Relaxed structures: P21/c Sr2B2O5(001) on P42/nmc ZrO2(001)

2 cells of Sr2B2O5(001) on 6 of ZrO2(001), with [010] along [110]; the film is strained by −1.2% and −4.7% in the plane and +2.5% along its normal. The learned potential PET-MAD placed the film on the substrate, for up to three pairs of terminations. DFT then relaxed up to 6 Å on each side of the interface, with the rest of the substrate held and the rest of the film rigid, and the same atoms of each slab alone.

The interface (32 B, 164 O, 32 Sr and 42 Zr atoms), relaxed in r2SCAN+rVV10:
270
Lattice="3.5958 3.5958 0 -10.7875 10.7875 0 0 0 56" pbc="T T F"
O -1.817 3.603 7.253
O 1.779 3.603 7.253
O -5.412 7.199 7.253
O -1.817 7.199 7.253
O -9.008 10.795 7.253
O -5.412 10.795 7.253
Zr 1.781 1.804 8.2
Zr -1.815 5.4 8.2
Zr 1.781 5.4 8.2
Zr -5.41 8.995 8.2
Zr -1.815 8.995 8.2
Zr -5.41 12.591 8.2
O -0.016 1.808 9.138
O -3.612 5.404 9.138
O -0.016 5.404 9.138
O -7.208 9 9.138
O -3.612 9 9.138
O -7.208 12.596 9.138
O -1.815 3.605 9.87
O 1.781 3.605 9.87
O -5.41 7.201 9.87
O -1.815 7.201 9.87
O -9.006 10.796 9.87
O -5.41 10.796 9.87
Zr -0.019 3.597 10.84
Zr 3.577 3.597 10.84
Zr -3.615 7.193 10.84
Zr -0.019 7.193 10.84
Zr -7.211 10.789 10.84
Zr -3.615 10.789 10.84
O -0.006 1.799 11.845
O -3.602 5.395 11.845
O -0.007 5.395 11.845
O -7.198 8.991 11.845
O -3.602 8.991 11.845
O -7.198 12.587 11.845
O -1.8 3.596 12.45
O 1.796 3.596 12.45
O -5.395 7.192 12.45
O -1.799 7.192 12.45
O -8.991 10.788 12.45
O -5.395 10.788 12.45
Zr -1.798 1.798 13.46
Zr 1.798 1.798 13.46
Zr -5.394 5.394 13.46
Zr -1.798 5.394 13.46
Zr -8.99 8.99 13.46
Zr -5.394 8.99 13.46
O 0 1.798 14.501
O -3.596 5.394 14.501
O 0 5.394 14.501
O -7.192 8.99 14.501
O -3.596 8.99 14.501
O -7.192 12.585 14.501
O -1.798 3.596 15.019
O 1.798 3.596 15.019
O -5.394 7.192 15.019
O -1.798 7.192 15.019
O -8.99 10.787 15.019
O -5.394 10.787 15.019
Zr 0 0 16.06
Zr -3.596 3.596 16.06
Zr 0 3.596 16.06
Zr -7.192 7.192 16.06
Zr -3.596 7.192 16.06
Zr -7.192 10.787 16.06
O 0 1.798 17.101
O -3.596 5.394 17.101
O 0 5.394 17.101
O -7.192 8.99 17.101
O -3.596 8.99 17.101
O -7.192 12.585 17.101
O -1.798 3.596 17.62
O 1.798 3.596 17.62
O -5.394 7.192 17.62
O -1.798 7.192 17.62
O -8.99 10.787 17.62
O -5.394 10.787 17.62
Zr -1.798 1.798 18.661
Zr 1.798 1.798 18.661
Zr -5.394 5.394 18.661
Zr -1.798 5.394 18.661
Zr -8.99 8.99 18.661
Zr -5.394 8.99 18.661
O -7.182 12.64 19.635
O -0.024 1.661 19.679
O -3.616 5.223 19.666
O 0.009 5.495 19.653
O -7.191 8.924 19.674
O -3.576 9.097 19.665
O -1.761 3.586 20.235
O 1.69 3.447 20.333
O -1.884 7.132 20.332
O -5.294 7.256 20.257
O -5.445 10.708 20.313
O -8.952 10.781 20.269
Zr -3.589 3.589 21.211
Zr -7.13 7.197 21.168
Zr -7.19 14.293 21.183
Zr -0.089 3.393 21.377
Zr -3.587 7.301 21.439
Zr -7.204 10.661 21.357
O -0.599 1.578 22.159
O -0.182 5.316 22.221
O -7.715 8.852 22.178
O -3.261 9.13 22.207
O -7.208 12.531 22.182
O -3.762 5.419 22.288
O -2.016 3.56 22.883
O -5.351 7.493 23.056
O -9.198 10.895 23.076
O 1.273 3.271 23.248
O -2.021 7.207 23.172
O -5.863 10.476 23.175
Zr 1.464 5.268 23.73
Zr -5.637 12.458 23.694
Zr -1.974 5.341 23.886
Zr -5.433 5.589 23.901
Zr 1.573 1.609 24.387
Zr -5.641 8.944 24.543
O -3.641 9.349 24.77
O -0.493 1.649 24.851
O -3.661 5.056 24.93
O -0.21 5.48 24.924
O -7.242 12.719 24.916
O -7.725 8.835 24.991
O -5.046 7.198 25.839
O -5.781 10.065 26.496
O -9.262 11.842 26.53
Sr -0.443 7.101 26.913
B -4.152 7.169 26.91
O -2.869 7.508 26.909
Sr -5.787 12.736 27.015
O -1.692 3.67 27.077
Sr -3.409 9.954 27.073
Sr -1.037 1.368 27.166
B -6.519 9.724 27.605
B -8.959 12.568 27.661
O -7.944 13.412 27.845
B -0.963 4.452 27.863
O 0.375 4.571 27.93
O -7.121 8.567 27.852
O -4.793 6.83 28.185
O -6.654 10.786 28.559
O 0.891 1.577 28.712
O -1.581 5.43 28.739
B -5.004 7.76 29.271
O -4.31 8.928 29.308
O -3.513 4.19 29.378
B -2.681 5.241 29.592
O -8.653 9.872 29.587
B -7.603 10.705 29.653
B 0.38 2.361 29.789
O -0.883 2.012 30.125
Sr -2.028 8.467 30.201
Sr -7.33 13.91 30.22
O -5.844 7.351 30.267
Sr 0.373 5.553 30.424
Sr -4.762 11.196 30.391
O 1.111 3.18 30.553
O -2.754 6.111 30.64
O -7.289 11.5 30.698
Sr -0.065 2.5 32.632
O -5.134 5.28 32.587
Sr -5.458 7.894 32.632
O -10.528 10.674 32.587
O -2.417 3.09 32.844
O -7.811 8.483 32.844
O -0.264 4.852 32.869
O -5.657 10.246 32.869
Sr -2.645 5.471 33.014
Sr -8.039 10.865 33.014
B 0.235 5.958 33.457
B -5.159 11.352 33.457
B 2.987 3.352 33.628
B -2.407 8.746 33.628
O 2.108 2.348 33.806
O -3.286 7.741 33.806
O -0.571 0.854 34.553
O -5.964 6.247 34.553
O -0.433 6.324 34.662
O -5.826 11.718 34.662
O -3.113 4.832 35.409
O -8.507 10.225 35.409
B -0.394 7.422 35.588
B -5.788 12.816 35.588
B 2.356 4.817 35.758
B -3.037 10.211 35.758
Sr 1.64 1.709 36.201
Sr -3.754 7.102 36.201
O -0.737 2.324 36.349
O -6.131 7.718 36.349
O 1.407 4.093 36.367
O -3.987 9.487 36.367
Sr -0.942 4.679 36.584
O -1.262 7.287 36.629
Sr -6.335 10.072 36.584
O -6.656 12.681 36.629
O 1.139 1.296 38.637
O -4.255 6.69 38.637
Sr -1.444 1.593 38.686
Sr -6.838 6.986 38.686
O -2.061 3.985 38.863
O -0.178 5.365 38.95
O -7.455 9.379 38.863
O -5.571 10.759 38.95
Sr -0.832 7.769 39.059
Sr -6.226 13.162 39.059
B -1.31 4.889 39.509
B -6.704 10.283 39.509
B 1.286 2.149 39.686
B -4.108 7.542 39.686
O 2.315 2.996 39.874
O -3.079 8.389 39.874
O 0.179 2.133 40.602
O -5.215 7.527 40.602
O -1.682 5.541 40.72
O -7.076 10.935 40.72
O -3.819 4.677 41.444
O -9.213 10.071 41.444
B -2.79 5.524 41.635
B -8.184 10.918 41.635
B -0.193 2.783 41.813
B -5.587 8.177 41.813
Sr 2.924 3.498 42.263
Sr -2.469 8.892 42.263
O -1.324 2.305 42.372
O -6.718 7.699 42.372
O 0.556 3.691 42.457
O -4.837 9.085 42.457
Sr -0.058 6.081 42.632
Sr -5.452 11.475 42.632
O -2.645 6.375 42.685
O -8.039 11.769 42.685
O -0.206 0.379 44.683
Sr -0.489 2.956 44.745
O -5.6 5.773 44.683
Sr -5.883 8.35 44.745
O -0.721 5.318 44.854
O -6.115 10.711 44.854
Sr -3.127 5.877 45.131
Sr -8.52 11.271 45.131
O -2.816 3.492 45.208
O -8.21 8.885 45.208
B -0.263 6.348 45.599
B -5.657 11.742 45.599
B 2.559 3.811 45.752
B -2.835 9.205 45.752
O 1.719 2.767 45.914
O -3.675 8.161 45.914
O -0.989 1.288 46.706
O -6.383 6.682 46.706
O -1.087 6.65 46.72
O -6.481 12.044 46.72
O -3.855 5.165 47.547
O -9.249 10.558 47.547
B -1.089 7.702 47.718
B -6.483 13.095 47.718
B 1.734 5.184 47.842
B -3.66 10.578 47.842
O 0.607 4.488 47.985
O -4.787 9.882 47.985
Sr 1.018 2.128 48.21
Sr -4.375 7.522 48.21
Sr -1.626 4.917 48.518
Sr -7.02 10.311 48.518
O -1.385 2.535 48.67
O -1.917 7.448 48.75
O -6.779 7.928 48.67
O -7.31 12.842 48.75

The strained slab of P21/c Sr2B2O5(001) alone (32 B, 80 O and 32 Sr atoms), relaxed in r2SCAN+rVV10:
144
Lattice="3.5958 3.5958 0 -10.7875 10.7875 0 0 0 35.84" pbc="T T F"
O -4.103 6.04 6.808
O -9.497 11.434 6.808
O -0.027 4.765 6.9
O -5.421 10.159 6.9
Sr 2.354 4.539 7.035
Sr -3.04 9.933 7.035
Sr -0.447 7.173 7.345
Sr -5.841 12.567 7.345
O -1.689 3.171 7.564
O -7.083 8.565 7.564
B -0.984 4.293 7.72
B -6.377 9.687 7.72
B -3.855 6.873 7.84
B -9.249 12.267 7.84
O -2.8 7.708 8.012
O -8.194 13.102 8.012
O 0.488 1.473 8.838
O -4.905 6.867 8.839
O -1.287 5.166 8.852
O -6.681 10.56 8.852
O -3.401 4.267 9.64
O -8.795 9.661 9.64
B -2.361 5.114 9.803
B -7.755 10.508 9.803
B 0.179 2.291 9.96
B -5.215 7.685 9.961
O 0.92 3.33 10.368
Sr -2.089 8.418 10.429
O -4.474 8.724 10.368
Sr -7.483 13.812 10.429
O -0.857 1.831 10.696
O -6.251 7.224 10.696
Sr 0.386 5.661 10.809
Sr -5.008 11.055 10.809
O -2.203 5.947 10.871
O -7.597 11.341 10.871
Sr -0.083 2.51 12.916
O -5.152 5.29 12.871
Sr -5.476 7.904 12.916
O -10.546 10.683 12.871
O -2.435 3.099 13.128
O -7.829 8.493 13.128
O -0.282 4.862 13.153
O -5.675 10.255 13.153
Sr -2.663 5.481 13.298
Sr -8.057 10.875 13.298
B 0.217 5.968 13.741
B -5.177 11.362 13.741
B 2.969 3.362 13.912
B -2.425 8.755 13.912
O 2.09 2.357 14.09
O -3.304 7.751 14.09
O -0.589 0.863 14.837
O -5.982 6.257 14.837
O -0.451 6.334 14.946
O -5.845 11.727 14.946
O -3.131 4.841 15.693
O -8.525 10.235 15.693
B -0.412 7.431 15.872
B -5.806 12.825 15.872
B 2.338 4.827 16.042
B -3.055 10.22 16.042
Sr 1.622 1.718 16.485
Sr -3.772 7.112 16.485
O -0.755 2.334 16.633
O -6.149 7.727 16.633
O 1.389 4.103 16.651
O -4.005 9.497 16.651
Sr -0.96 4.688 16.868
O -1.28 7.297 16.913
Sr -6.354 10.082 16.868
O -6.674 12.691 16.913
O 1.121 1.306 18.921
O -4.273 6.7 18.921
Sr -1.462 1.602 18.97
Sr -6.856 6.996 18.97
O -2.079 3.995 19.147
O -7.473 9.389 19.147
O -0.196 5.375 19.234
O -5.589 10.768 19.234
Sr -0.85 7.778 19.343
Sr -6.244 13.172 19.343
B -1.328 4.899 19.793
B -6.722 10.293 19.793
B 1.268 2.158 19.97
B -4.126 7.552 19.97
O 2.297 3.005 20.158
O -3.097 8.399 20.158
O 0.16 2.143 20.886
O -5.233 7.537 20.886
O -1.7 5.55 21.004
O -7.094 10.944 21.004
O -3.837 4.686 21.728
O -9.231 10.08 21.728
B -2.808 5.534 21.919
B -8.202 10.928 21.919
B -0.211 2.793 22.097
B -5.605 8.187 22.097
Sr 2.906 3.508 22.547
Sr -2.487 8.902 22.547
O -1.342 2.315 22.656
O 0.538 3.7 22.741
O -6.736 7.709 22.656
O -4.855 9.094 22.741
Sr -0.076 6.09 22.916
Sr -5.47 11.484 22.916
O -2.663 6.385 22.969
O -8.057 11.779 22.969
O -0.224 0.389 24.967
Sr -0.508 2.966 25.029
O -5.618 5.782 24.967
Sr -5.901 8.36 25.029
O -0.739 5.327 25.138
O -6.133 10.721 25.138
Sr -3.145 5.886 25.415
Sr -8.538 11.28 25.415
O -2.834 3.501 25.492
O -8.228 8.895 25.492
B -0.281 6.357 25.884
B -5.675 11.751 25.884
B 2.541 3.82 26.036
B -2.853 9.214 26.036
O 1.701 2.776 26.198
O -3.693 8.17 26.198
O -1.007 1.298 26.99
O -6.401 6.692 26.99
O -1.105 6.66 27.004
O -6.499 12.054 27.004
O -3.873 5.174 27.831
O -9.267 10.568 27.831
B -1.108 7.711 28.002
B -6.501 13.105 28.002
B 1.716 5.194 28.126
B -3.678 10.588 28.126
O 0.589 4.497 28.269
O -4.805 9.891 28.269
Sr 1 2.138 28.494
Sr -4.393 7.532 28.494
Sr -1.644 4.927 28.802
Sr -7.038 10.321 28.802
O -1.403 2.544 28.954
O -1.935 7.458 29.034
O -6.797 7.938 28.954
O -7.329 12.852 29.034
